Relaxed structures: Al0.75Ga0.25As0.0625Sb0.9375/InAs on AlSb(001)

Each layer is strained to the substrate's lattice, and an alloy is one quasirandom cell.

Bulk Al0.75Ga0.25As0.0625Sb0.9375, strained in its (001) plane (12 Al, 1 As, 4 Ga and 15 Sb atoms), relaxed in r2SCAN+rVV10:
32
Lattice="8.7186 0 0 0 8.7186 0 0 0 12.1581" pbc="T T T"
Al 8.71 0.107 0.669
Al 8.71 4.252 0.668
Al 4.367 0.003 0.757
Al 4.368 4.357 0.757
Sb 2.156 0.017 2.245
Sb 2.158 4.341 2.241
Sb 6.562 0.011 2.261
Sb 6.56 4.348 2.257
Al 2.179 2.182 3.798
Al 6.541 2.183 3.804
Al 2.165 6.535 3.769
Ga 6.561 6.536 3.775
Sb -0.001 2.187 5.329
Sb 4.361 2.179 5.325
Sb 4.371 6.539 5.313
Sb 8.713 6.531 5.32
Ga 8.714 4.362 6.844
Al 8.716 8.717 6.847
Al 4.364 0.013 6.87
Al 4.363 4.346 6.867
Sb 2.164 0.02 8.389
Sb 6.558 0.014 8.4
Sb 2.154 4.34 8.381
Sb 6.566 4.345 8.392
Al 2.168 6.537 9.876
Ga 6.55 6.537 9.882
Al 2.067 2.182 9.966
Ga 6.635 2.182 9.951
Sb 4.368 2.182 11.387
As 8.71 2.18 11.397
Sb 4.367 6.537 11.388
Sb 8.71 6.539 11.406

A superlattice of the two layers (19 Al, 25 As, 5 Ga, 24 In and 23 Sb atoms), relaxed in r2SCAN:
96
Lattice="8.7186 0 0 0 8.7186 0 0 0 36.2214" pbc="T T T"
Al 4.36 4.366 0.737
Al 8.717 4.364 0.749
Al 4.359 8.713 0.743
Al 8.717 8.714 0.75
Sb 2.185 4.364 2.268
Sb 6.533 4.371 2.272
Sb 2.182 8.714 2.274
Sb 6.536 8.708 2.277
Al 2.18 2.183 3.792
Al 6.537 2.183 3.79
Al 2.193 6.535 3.811
Ga 6.53 6.536 3.806
Sb 4.362 2.179 5.323
Sb 8.715 2.188 5.318
Sb 8.71 6.532 5.319
Sb 4.371 6.539 5.368
Al 8.714 0.001 6.841
Ga 8.713 4.36 6.84
Al 4.364 0.026 6.886
Al 4.362 4.333 6.883
Sb 2.157 0.023 8.389
Sb 6.561 0.017 8.401
Sb 2.149 4.336 8.382
Sb 6.569 4.342 8.394
Ga 6.64 2.182 9.949
Al 2.166 6.537 9.872
Ga 6.551 6.536 9.88
Al 2.066 2.182 9.964
Sb 4.369 2.184 11.379
As 8.712 2.18 11.39
Sb 4.365 6.535 11.383
Sb 8.711 6.539 11.403
Al 8.711 0.112 12.815
Al 8.711 4.247 12.816
Al 4.367 0.005 12.902
Al 4.367 4.354 12.909
Sb 2.156 0.024 14.384
Sb 6.563 0.02 14.401
Sb 2.154 4.335 14.387
Sb 6.565 4.339 14.404
Al 2.154 6.54 15.896
Ga 6.576 6.539 15.904
Al 2.18 2.179 15.952
Al 6.54 2.179 15.965
Sb 0 6.54 17.448
Sb 4.37 6.539 17.385
Sb 0.003 2.179 17.468
Sb 4.357 2.179 17.463
In 4.362 4.383 19.165
In 8.718 4.365 19.191
In 4.362 8.695 19.165
In 8.718 8.713 19.192
As 2.188 4.369 20.678
As 6.533 4.366 20.681
As 2.188 8.709 20.679
As 6.533 8.711 20.682
In 2.187 2.18 22.171
In 6.533 2.18 22.176
In 2.182 6.539 22.191
In 6.538 6.539 22.191
As 0.002 2.18 23.667
As 4.359 2.18 23.681
As 0 6.539 23.684
As 4.36 6.539 23.689
In 0 0.004 25.177
In 4.359 0.002 25.183
In 0 4.355 25.177
In 4.359 4.357 25.183
As 2.178 0.002 26.679
As 6.541 0.002 26.679
As 2.178 4.358 26.679
As 6.541 4.358 26.679
In 2.179 2.18 28.179
In 6.539 2.18 28.18
In 2.178 6.539 28.177
In 6.54 6.539 28.177
As 0 2.18 29.678
As 4.359 2.18 29.679
As 0 6.539 29.679
As 4.359 6.539 29.675
In 0 0.001 31.176
In 0 4.358 31.177
In 4.358 4.36 31.176
In 4.358 8.717 31.176
As 2.179 0.001 32.677
As 6.539 0 32.674
As 2.179 4.358 32.678
As 6.539 4.36 32.676
In 2.181 2.179 34.178
In 6.536 2.179 34.172
In 2.175 6.54 34.173
In 6.542 6.54 34.173
As 4.362 2.179 35.7
As 8.714 2.179 35.701
As -0.001 6.539 35.696
As 4.359 6.541 35.688
